Relaxed crystal structures

Pb2InTaO6 (R3), relaxed in r2SCANh:
{"group": "R3", "cell": {"a": 5.799, "c": 14.208}, "sites": [["In", "3a", 0, 0, 0.005], ["Ta", "3a", 0, 0, 0.5038], ["Pb", "3a", 0, 0, 0.2757], ["Pb", "3a", 0, 0, 0.7694], ["O", "9b", 0.2353, 0.3628, 0.077], ["O", "9b", 0.79, 0.6629, 0.9061]]}

InHfTaO6 (P-1), relaxed in r2SCANh:
{"group": "P-1", "cell": {"a": 15.235, "b": 5.128, "c": 5.341, "alpha": 89.19, "beta": 98.36, "gamma": 89.03}, "sites": [["Ta", "2i", 0.0898, 0.0406, 0.2069], ["In", "2i", 0.0909, 0.4723, 0.7106], ["Hf", "2i", 0.4223, 0.0435, 0.211], ["Hf", "2i", 0.4268, 0.4631, 0.7119], ["Ta", "2i", 0.7573, 0.037, 0.2072], ["In", "2i", 0.7588, 0.4668, 0.7088], ["O", "2i", 0.0284, 0.2988, 0.3582], ["O", "2i", 0.3615, 0.3319, 0.3676], ["O", "2i", 0.6884, 0.293, 0.3413], ["O", "2i", 0.0146, 0.178, 0.8676], ["O", "2i", 0.3489, 0.1936, 0.8602], ["O", "2i", 0.6921, 0.1554, 0.8622], ["O", "2i", 0.1467, 0.7742, 0.4544], ["O", "2i", 0.4798, 0.7565, 0.4723], ["O", "2i", 0.81, 0.7661, 0.4516], ["O", "2i", 0.1499, 0.7748, 0.9468], ["O", "2i", 0.4855, 0.7452, 0.9774], ["O", "2i", 0.8233, 0.7518, 0.959]]}

In3Hf4Ta3O20 (P21), relaxed in r2SCANh:
{"group": "P2_1", "cell": {"a": 25.349, "b": 5.1, "c": 5.352, "beta": 98.33}, "sites": [["Ta", "2a", 0.0556, 0.044, 0.9709], ["In", "2a", 0.0528, 0.4777, 0.4706], ["Hf", "2a", 0.255, 0.0312, 0.9696], ["Hf", "2a", 0.2538, 0.451, 0.4691], ["Ta", "2a", 0.4549, 0.0405, 0.9599], ["In", "2a", 0.4555, 0.4667, 0.4641], ["Hf", "2a", 0.6556, 0.0317, 0.9548], ["Hf", "2a", 0.6541, 0.4513, 0.4533], ["Ta", "2a", 0.8549, 0.0399, 0.9444], ["In", "2a", 0.8567, 0.4686, 0.4513], ["O", "2a", 0.0075, 0.2883, 0.0858], ["O", "2a", 0.0222, 0.1414, 0.6231], ["O", "2a", 0.0888, 0.7602, 0.208], ["O", "2a", 0.0916, 0.7362, 0.7519], ["O", "2a", 0.2097, 0.3069, 0.118], ["O", "2a", 0.2155, 0.1637, 0.6227], ["O", "2a", 0.2882, 0.7443, 0.2307], ["O", "2a", 0.2908, 0.7333, 0.7348], ["O", "2a", 0.4106, 0.2865, 0.0946], ["O", "2a", 0.417, 0.1487, 0.6172], ["O", "2a", 0.4887, 0.7544, 0.1912], ["O", "2a", 0.4921, 0.7426, 0.7364], ["O", "2a", 0.6098, 0.3071, 0.101], ["O", "2a", 0.6162, 0.1644, 0.6084], ["O", "2a", 0.6889, 0.7446, 0.2157], ["O", "2a", 0.6911, 0.733, 0.7193], ["O", "2a", 0.811, 0.286, 0.0803], ["O", "2a", 0.8174, 0.1489, 0.6017], ["O", "2a", 0.8865, 0.7475, 0.1703], ["O", "2a", 0.8945, 0.7491, 0.7227]]}

In3Hf4Ta3O20 (P-1), relaxed in r2SCANh:
{"group": "P-1", "cell": {"a": 25.367, "b": 5.115, "c": 5.353, "alpha": 90.39, "beta": 98.83, "gamma": 90.3}, "sites": [["Ta", "2i", 0.0538, 0.0506, 0.207], ["In", "2i", 0.0552, 0.4743, 0.7094], ["Hf", "2i", 0.2555, 0.0479, 0.2065], ["Hf", "2i", 0.2525, 0.4674, 0.7037], ["In", "2i", 0.4546, 0.0342, 0.2078], ["Ta", "2i", 0.4547, 0.4609, 0.7062], ["Hf", "2i", 0.6564, 0.033, 0.2158], ["Hf", "2i", 0.654, 0.4531, 0.7138], ["In", "2i", 0.856, 0.019, 0.2145], ["Ta", "2i", 0.8559, 0.445, 0.7131], ["O", "2i", 0.0131, 0.2934, 0.3572], ["O", "2i", 0.0124, 0.1701, 0.8682], ["O", "2i", 0.0871, 0.7645, 0.4343], ["O", "2i", 0.0916, 0.757, 0.9798], ["O", "2i", 0.209, 0.3254, 0.3469], ["O", "2i", 0.2156, 0.1825, 0.861], ["O", "2i", 0.2913, 0.763, 0.4736], ["O", "2i", 0.2869, 0.7526, 0.9649], ["O", "2i", 0.4127, 0.2096, 0.8418], ["O", "2i", 0.4137, 0.3386, 0.3654], ["O", "2i", 0.4886, 0.7297, 0.9552], ["O", "2i", 0.491, 0.7363, 0.4512], ["O", "2i", 0.6088, 0.3023, 0.3624], ["O", "2i", 0.617, 0.1701, 0.873], ["O", "2i", 0.6922, 0.7473, 0.4807], ["O", "2i", 0.6883, 0.7361, 0.9779], ["O", "2i", 0.8114, 0.1949, 0.8403], ["O", "2i", 0.8182, 0.3352, 0.3689], ["O", "2i", 0.8915, 0.7301, 0.9488], ["O", "2i", 0.8906, 0.7461, 0.489]]}

In3Hf4Ta3O20 (P-1), relaxed in r2SCANh:
{"group": "P-1", "cell": {"a": 4.855, "b": 5.764, "c": 25.922, "alpha": 90.13, "beta": 90.91, "gamma": 89.92}, "sites": [["In", "2i", 0.4979, 0.6786, 0.0496], ["Ta", "2i", -0.0016, 0.1749, 0.0497], ["In", "2i", 0.49, 0.6785, 0.2481], ["Ta", "2i", -0.0101, 0.1706, 0.2488], ["Hf", "2i", 0.4956, 0.6753, 0.4494], ["Hf", "2i", -0.0028, 0.1751, 0.4496], ["Hf", "2i", 0.51, 0.6767, 0.6512], ["Hf", "2i", 0.0116, 0.1795, 0.6512], ["In", "2i", 0.5057, 0.6764, 0.851], ["Ta", "2i", 0.0073, 0.1722, 0.851], ["O", "2i", 0.2101, 0.8975, 0.0868], ["O", "2i", 0.786, 0.8968, 0.0126], ["O", "2i", 0.2569, 0.3808, 0.0796], ["O", "2i", 0.7392, 0.3804, 0.0197], ["O", "2i", 0.1988, 0.8973, 0.2829], ["O", "2i", 0.7746, 0.8989, 0.2109], ["O", "2i", 0.2409, 0.379, 0.282], ["O", "2i", 0.7272, 0.3772, 0.2187], ["O", "2i", 0.2236, 0.8913, 0.4839], ["O", "2i", 0.7644, 0.8933, 0.4148], ["O", "2i", 0.2726, 0.392, 0.4846], ["O", "2i", 0.7155, 0.3882, 0.4151], ["O", "2i", 0.2383, 0.8914, 0.6886], ["O", "2i", 0.7849, 0.8919, 0.6166], ["O", "2i", 0.2946, 0.3924, 0.6823], ["O", "2i", 0.7394, 0.3974, 0.6166], ["O", "2i", 0.219, 0.8956, 0.8883], ["O", "2i", 0.798, 0.8909, 0.8139], ["O", "2i", 0.2652, 0.3786, 0.8809], ["O", "2i", 0.7493, 0.3785, 0.8209]]}

In3Hf4Ta3O20 (P-1), relaxed in r2SCANh:
{"group": "P-1", "cell": {"a": 18.557, "b": 7.554, "c": 5.178, "alpha": 89.4, "beta": 90.68, "gamma": 91.86}, "sites": [["Ta", "2i", 0.0339, 0.1055, 0.2491], ["Ta", "2i", 0.2332, 0.7126, 0.2503], ["Hf", "2i", 0.4354, 0.3079, 0.2483], ["Hf", "2i", 0.6372, 0.9001, 0.2508], ["Ta", "2i", 0.8351, 0.5005, 0.252], ["In", "2i", 0.0354, 0.6068, 0.2497], ["In", "2i", 0.2356, 0.2119, 0.2499], ["Hf", "2i", 0.4357, 0.8134, 0.2438], ["Hf", "2i", 0.6354, 0.4049, 0.2494], ["In", "2i", 0.8357, -0.0017, 0.2552], ["O", "2i", 0.0225, 0.853, 0.435], ["O", "2i", 0.2224, 0.4595, 0.4374], ["O", "2i", 0.4232, 0.0479, 0.4209], ["O", "2i", 0.6226, 0.6396, 0.4249], ["O", "2i", 0.823, 0.2481, 0.4387], ["O", "2i", 0.9361, 0.0204, 0.0648], ["O", "2i", 0.1375, 0.6268, 0.0653], ["O", "2i", 0.3358, 0.2365, 0.0703], ["O", "2i", 0.532, 0.8273, 0.0746], ["O", "2i", 0.735, 0.4149, 0.0674], ["O", "2i", 0.1262, 0.1302, 0.397], ["O", "2i", 0.328, 0.7265, 0.4076], ["O", "2i", 0.5361, 0.3234, 0.424], ["O", "2i", 0.7336, 0.9232, 0.4127], ["O", "2i", 0.9278, 0.5215, 0.4013], ["O", "2i", 0.0229, 0.3327, 0.0991], ["O", "2i", 0.2235, 0.9348, 0.0942], ["O", "2i", 0.424, 0.5502, 0.077], ["O", "2i", 0.6246, 0.1438, 0.0865], ["O", "2i", 0.8244, 0.7239, 0.0974]]}
